Relaxed structures: amorphous Si54.5Al40.5Y5 oxide

A learned potential made each cell by melting and quenching, and set its density. DFT then relaxed only the atoms.

A cell of the glass (Al12O53Si16Y2), relaxed in r2SCAN:
83
Lattice="10.4609 0 0 0 10.4609 0 0 0 10.4609" pbc="T T T"
Si 7.492 5.389 0.053
O 8.568 6.621 0.139
O 0.759 6.657 0.106
O 8.204 3.963 0.228
Al 8.081 2.304 0.469
Al 4.778 1.436 0.736
O 3.05 7.719 0.704
Al 2.703 9.382 1.028
O 6.442 1.827 1.139
O 3.574 2.64 1.117
O 6.467 5.562 1.315
O 4.317 10.252 1.444
O 0.879 2.518 1.631
O 5.76 8.003 1.807
O 8.636 1.983 2.159
Si 2.411 2.899 2.17
O 1.379 9.533 2.158
Si 5.818 6.508 2.433
Si 5.276 9.369 2.53
Si 10.145 2.258 2.708
O 2.276 4.404 2.762
Al 7.001 1.468 2.851
O 4.417 5.855 2.932
O 6.502 10.289 2.964
O 2.732 1.812 3.341
O 10.406 0.917 3.536
Si 0.559 9.907 3.465
Si 2.973 5.616 3.585
O 10.101 3.54 3.674
O 4.242 8.93 3.656
O 6.665 6.634 3.804
O 2.196 7.007 3.808
O 9.922 8.854 3.98
O 6.65 2.354 4.27
Al 2.811 8.488 4.462
O 1.82 10.089 4.601
Si 2.675 1.153 4.806
O 8.069 4.751 4.915
Si 9.332 3.794 5.074
O 3.025 5.007 5.151
Si 7.273 6.137 5.198
O 4.073 0.635 5.328
Si 9.426 8.421 5.505
O 8.493 7.108 5.576
O 1.931 2.238 5.738
O 8.814 2.404 5.699
Si 7.157 2.267 5.81
Al 1.827 3.941 5.911
O 0.077 4.481 5.964
O 8.442 9.561 6.084
O 3.283 8.377 6.155
O 6.093 5.94 6.344
O 0.329 8.245 6.305
O 6.688 0.88 6.455
Al 4.324 9.845 6.509
O 6.723 3.338 6.894
Y 3.756 6.33 6.94
O 5.805 9.053 6.92
Si 7.171 9.921 7.036
O 1.93 4.671 7.553
O 3.15 0.014 7.704
Al 6.132 4.683 7.701
Al 0.115 4.86 7.767
Y 1.402 8.989 7.921
O 4.407 4.479 8.023
O 0.175 0.397 8.189
O 9.95 6.337 8.314
O 10.133 3.455 8.56
O 2.594 7.199 8.643
O 7.677 10.003 8.554
Al 2.959 3.991 8.907
Al 0.244 1.95 8.991
O 2.167 2.283 8.994
Si 3.093 0.878 9.068
O 6.761 5.438 9.094
Al 9.262 10.218 9.139
O 4.57 1.298 9.49
O 10.008 8.664 9.497
Si 9.873 7.049 9.762
O 9.279 1.302 10.081
O 2.298 10.324 10.062
O 2.793 5.089 10.227
Si 2.35 6.64 10.198

A cell of the glass (Al11O50Si16Y), relaxed in r2SCAN:
78
Lattice="10.2448 0 0 0 10.2448 0 0 0 10.2448" pbc="T T T"
Al 7.41 1.27 0.357
O 0.734 6.525 0.428
O 3.999 1.621 0.484
O 2.512 4.369 0.488
Si 1.112 3.474 0.72
O 0.975 1.906 0.907
O 6.737 2.725 0.964
O 3.558 6.569 1.015
Si 1.033 0.281 1.155
O 7.395 5.197 1.219
Si 6.969 6.736 1.203
O 4.527 9.188 1.21
O 8.18 7.803 1.254
Al 1.866 5.876 1.539
O 7.389 0.059 1.565
O 9.929 9.818 1.664
Al 3.868 0.463 1.806
Si 4.379 7.778 1.93
Si 7.131 3.825 2.044
Si 8.465 9.22 2.03
O 0.761 4.259 2.109
O 2.214 0.048 2.167
O 5.812 7.086 2.27
O 8.428 3.452 2.913
O 5.89 4.122 3.13
O 4.359 1.394 3.198
O 3.632 7.977 3.336
O 2.118 5.901 3.374
O 8.432 8.846 3.615
O 8.231 6.164 3.67
Al 1.35 4.336 3.776
Al 8.613 4.557 4.229
O 2.562 3.239 4.266
Si 3.669 2.053 4.449
Al 2.888 7.045 4.532
Si 8.133 7.528 4.511
Si 5.902 4.11 4.743
O 0.025 4.742 4.912
O 6.585 7.689 5.056
O 4.879 2.939 5.307
O 7.361 4.108 5.38
O 3.1 1.036 5.545
O 5.093 5.409 5.463
O 9.165 7.358 5.75
O 1.758 6.778 5.904
Si 5.549 6.944 5.999
O 4.019 7.549 6.013
Al 0.1 6.154 6.062
Al 3.734 0.416 6.99
O 5.349 10.088 6.957
Y 3.768 3.96 7.13
O 7.851 0.761 7.2
Al 2.684 7.409 7.365
O 9.574 2.707 7.5
O 1.798 3.594 7.471
O 6.18 6.811 7.467
O 2.682 9.334 7.631
O 0.16 0.169 7.706
O 10.237 5.413 7.704
Si 6.552 0.138 7.93
Si 9.177 1.22 8.029
O 3.906 1.848 8.048
Si 0.348 3.827 8.06
O 3.36 6.033 8.308
O 0.988 7.816 8.259
Si 1.215 9.441 8.434
Si 7.018 7.433 8.722
O 6.956 9.053 8.731
O 8.527 6.985 8.857
O 6.128 1.255 9.177
Al 10.173 6.635 9.173
O 4.71 3.857 9.263
Si 4.695 2.182 9.45
O 8.818 1.209 9.588
O 0.203 3.855 9.68
Al 3.795 5.341 9.891
O 1.409 9.872 9.943
O 6.171 6.872 9.998

A cell of the glass (Al12O51Si15Y2), relaxed in r2SCAN:
80
Lattice="10.3221 0 0 0 10.3221 0 0 0 10.3221" pbc="T T T"
O 6.518 1.699 0.026
Si 7.325 3.14 0.081
O 8.607 0.321 0.247
O 2.82 5.474 0.22
O 8.719 7.629 0.192
O 1.901 0.8 0.328
O 5.805 6.71 0.628
O 6.301 4.208 0.651
O 0.604 6.6 0.724
O 8.496 2.837 1.245
O 4.141 1.213 1.315
Si 1.625 5.464 1.288
Si 9.898 7.681 1.306
O 0.896 4.041 1.421
Al 5.943 8.33 1.387
O 0.329 9.153 1.354
Al 8.562 1.118 1.846
Al 1.221 0.256 1.928
Al 5.909 5.367 1.869
O 4.48 9.005 2.01
O 10.269 1.409 2.301
Al 9.991 3.254 2.299
Si 4.068 0.125 2.526
O 2.062 6.012 2.742
O 9.366 7.269 2.782
O 6.874 7.956 2.803
O 7.468 0.603 3.047
O 7.321 5.405 3.046
O 4.613 5.456 2.967
O 2.495 10.266 3.092
Si 7.903 6.925 3.445
O 4.913 0.7 3.767
O 9.349 3.739 3.782
Si 3.27 5.711 3.792
Si 6.42 1.249 4.115
O 6.551 2.838 4.07
Al 7.758 4.057 4.311
O 2.897 4.304 4.572
O 3.264 6.997 4.784
O 8.072 6.802 5.035
Y 2.313 8.822 5.109
O 6.587 0.754 5.667
O 1.192 2.484 5.663
O 0.153 0.081 5.784
Si 2.05 3.842 5.86
O 0.513 7.712 5.945
O 7.532 4.458 6.115
O 0.95 5.017 6.133
O 7.959 8.973 6.355
Si 0.045 1.614 6.466
O 8.856 2.193 6.49
Al 9.681 9.007 6.46
Al 7.876 6.089 6.593
Si 6.837 10.002 6.829
Si 0.659 6.373 6.91
O 3.092 3.685 7.11
O 2.881 9.167 7.093
Al 7.507 3.05 7.292
O 5.483 9.237 7.27
O 5.717 2.916 7.538
O 9.435 6.255 7.54
O 0.524 1.432 7.997
Si 4.349 3.47 8.127
O 1.717 6.562 8.077
Si 4.105 9.088 8.104
O 7.351 0.412 8.22
O 7.134 6.717 8.197
O 9.729 8.754 8.234
O 4.582 5.096 8.625
Al 8.751 7.39 8.816
O 4.245 7.565 8.827
O 7.951 3.476 8.963
Al 3.08 6.134 8.997
Al 5.688 6.448 9.206
O 3.733 2.54 9.346
O 3.92 10.227 9.252
Y 0.175 0.048 9.43
Si 7.123 0.295 9.828
Si 3.458 1.173 10.167
O 6.388 9.3 10.309

A cell of the glass (Al11O50Si16Y), relaxed in r2SCAN:
78
Lattice="10.2448 0 0 0 10.2448 0 0 0 10.2448" pbc="T T T"
Si 2.671 7.847 0.145
O 8.904 2.746 0.389
Si 10.034 7.742 0.362
Al 5.454 6.782 0.579
O 4.367 0.636 0.684
O 1.541 4.604 0.663
Si 3.498 2.043 1.121
O 9.717 6.275 1.057
O 7.494 9.769 1.117
O 4.65 3.118 1.228
O 10.115 8.887 1.494
Si 0.435 5.173 1.683
O 2.64 7.997 1.744
Al 5.788 9.687 1.672
O 5.705 5.522 1.866
Si 8.728 2.831 1.986
O 5.589 7.946 2.053
Al 8.923 9.946 2.148
O 2.646 1.792 2.434
Al 5.644 3.828 2.432
O 7.261 3.162 2.5
O 9.803 4.021 2.484
O 9.343 1.434 2.566
O 1.209 5.682 3.005
O 5.401 0.287 3.147
Al 2.313 7.085 3.182
Al 5.641 6.645 3.264
O 3.873 6.349 3.876
O 8.701 9.807 3.875
O 4.679 3.889 3.971
Al 0.335 4.407 4.391
O 6.863 6.33 4.408
O 1.472 7.825 4.447
Al 9.748 0.983 4.518
Y 2.422 2.025 4.487
O 3.537 9.382 4.643
Si 4.996 10.121 4.645
O 1.135 0.209 4.737
O 0.247 2.628 4.687
O 2.211 4.287 4.837
Si 3.729 4.928 4.771
O 9.276 5.292 5.113
Si 1.987 9.108 5.201
Al 7.938 9.302 5.374
O 6.194 9.368 5.372
O 4.561 1.237 5.532
Si 8.071 6.307 5.53
O 8.593 7.796 5.796
O 8.826 0.51 6.106
O 4.144 5.257 6.309
O 1.971 8.92 6.785
O 7.355 5.901 6.968
Si 4.135 1.479 7.1
O 2.54 1.288 7.198
O 4.613 2.954 7.403
Si 4.26 4.489 7.739
Si 8.868 0.668 7.77
Al 1.695 10.13 7.95
O 8.538 2.242 8.062
O 4.809 0.465 8.157
O 0.095 0.323 8.341
O 7.663 10.014 8.325
Si 7.012 5.649 8.504
O 2.859 4.518 8.558
O 5.512 4.998 8.604
O 0.4 3.573 8.841
Si 9.056 3.323 9.125
O 8.156 4.66 9.084
O 2.905 9.346 9.433
O 8.967 8.079 9.514
Si 4.42 10.022 9.532
Si 1.84 3.749 9.552
O 6.754 6.899 9.577
Al 7.444 8.871 9.629
O 1.218 7.493 9.835
O 3.906 6.914 10.032
O 5.601 9.055 10.01
O 2.542 2.349 10.05

A cell of the glass (Al12O51Si15Y2), relaxed in r2SCAN:
80
Lattice="10.3221 0 0 0 10.3221 0 0 0 10.3221" pbc="T T T"
O 8.482 9.682 0.232
O 1.152 1.659 0.368
O 10.205 7.712 0.423
Si 0.858 3.223 0.49
Si 8.267 4.433 0.524
O 9.608 3.545 0.717
O 5.334 6.151 0.833
Al 8.332 7.644 0.835
O 5.677 9.789 0.957
O 7.089 3.644 1.346
O 8.224 5.912 1.265
O 2.175 6.551 1.559
Si 1.073 7.767 1.634
O 1.727 9.353 1.563
O 1.539 3.976 1.769
Al 8.608 10.176 1.961
Si 2.452 5.138 2.4
O 8.134 8.47 2.441
Al 5.585 0.262 2.47
O 10.107 0.403 2.591
O 7.326 0.876 2.59
O 5.091 1.952 2.576
O 3.898 4.391 2.597
Al 6.768 2.562 2.691
Y 6.194 5.47 2.667
Si 1.353 0.191 2.922
O 2.387 1.401 2.85
O 0.321 7.589 3.037
Al 3.614 2.618 3.28
O 4.83 9.766 3.749
O 6.796 3.718 3.962
O 2.055 5.394 3.988
O 8.069 5.918 4.006
Al 7.912 7.624 4.009
O 6.127 7.54 4.106
O 3.495 7.517 4.214
O 1.472 9.701 4.314
Al 0.547 8.303 4.585
Si 4.83 8.424 4.608
O 3.626 2.896 4.982
Si 2.769 6.358 5.061
Al 7.835 4.564 5.198
O 9.154 8.505 5.223
O 1.31 7.044 5.75
O 8.29 3.104 6.093
O 7.11 9.824 6.114
O 9.492 0.698 6.204
O 9.254 5.599 6.245
O 3.829 5.86 6.159
O 4.773 8.657 6.196
O 6.561 5.405 6.267
Si 8.658 9.667 6.357
Si 3.911 2.525 6.513
O 4.697 1.165 6.686
Si 0.36 6.04 6.802
Al 5.549 10.054 6.88
O 1.386 4.845 7.047
Si 5.103 5.24 6.981
Si 8.977 2.056 7.067
O 4.783 3.713 7.254
O 2.535 2.504 7.397
O 10.291 2.703 7.737
Si 1.36 3.448 7.92
Y 7.869 6.174 7.948
O 8.806 9.058 7.944
O 10.285 6.915 8.106
O 8.098 1.411 8.27
O 5.465 6.058 8.378
O 6.013 9.996 8.684
Al 10.285 8.427 9.004
O 1.152 9.575 9.045
Al 7.783 10.233 9.037
O 8.034 4.646 9.276
O 1.458 3.932 9.466
O 4.502 8.131 9.602
O 7.151 7.471 9.734
Si 5.547 6.915 9.806
O 3.612 0.309 9.884
Si 4.876 9.685 9.902
Al 1.928 0.19 10.228

A cell of the glass (Al11O50Si16Y), relaxed in r2SCAN:
78
Lattice="10.2448 0 0 0 10.2448 0 0 0 10.2448" pbc="T T T"
Al 4.752 0.184 0.007
O 4.858 5.959 0.008
O 5.075 8.708 0.322
Al 8.347 8.154 0.491
O 9.952 7.635 0.58
O 1.311 0.67 0.674
Si 5.508 7.231 0.833
O 7.105 7.056 0.865
Si 0.962 6.731 0.977
O 8.791 3.418 1.088
O 7.887 9.807 1.114
Si 0.134 3.718 1.213
O 0.446 5.251 1.436
O 6.261 3.265 1.63
O 5.381 0.499 2.152
Si 1.27 1.185 2.185
O 0.776 2.754 2.334
Si 7.704 3.273 2.287
O 4.977 7.028 2.37
O 1.619 7.301 2.369
Al 7.111 0.28 2.511
O 2.796 1.301 2.79
O 0.257 0.289 3.037
O 7.999 1.757 3.041
Si 4.096 0.467 3.18
O 3.627 9.18 3.243
O 8.073 4.381 3.35
Si 4.438 7.834 3.631
Si 1.762 6.973 3.916
Al 9.285 0.83 4.108
O 7.839 9.753 4.052
O 1.199 5.488 4.325
O 3.321 6.961 4.406
O 7.961 7.046 4.495
O 4.662 0.998 4.595
O 5.673 8.327 4.553
Al 8.1 5.348 4.715
O 0.916 8.021 4.854
Si 7.246 8.409 4.899
O 10.122 1.448 5.493
Si 0.758 5.199 5.848
O 7.131 4.448 5.923
O 9.41 5.124 5.911
Si 4.494 1.133 6.183
O 4.524 4.334 6.157
Al 1.197 1.973 6.424
O 1.487 3.814 6.363
O 3.076 1.963 6.546
Si 0.97 7.962 6.478
O 7.387 8.693 6.489
O 5.71 2.096 6.667
Si 5.898 3.731 6.7
O 1.324 6.382 6.824
O 4.489 9.923 6.87
Al 3.152 3.824 7.041
O 2.056 9.033 6.98
O 9.832 8.36 7.164
Al 8.164 4.774 7.487
Si 8.323 8.021 7.644
Si 3.474 8.993 7.783
O 8.1 6.465 7.911
O 9.317 3.589 8.004
O 3.892 7.492 8.068
O 1.09 1.689 8.188
O 6.501 4.058 8.195
O 3.415 4.452 8.622
Si 9.993 2.478 8.914
O 8.051 8.862 9.039
O 3.26 9.951 9.1
Al 3.456 6.177 9.174
O 9.013 1.316 9.315
O 6.163 0.996 9.614
Al 2.257 1.142 9.578
Al 7.722 0.295 9.694
O 0.695 3.217 10.019
Y 5.24 3.483 10.024
O 2.051 6.63 10.066
O 3.775 1.814 10.197
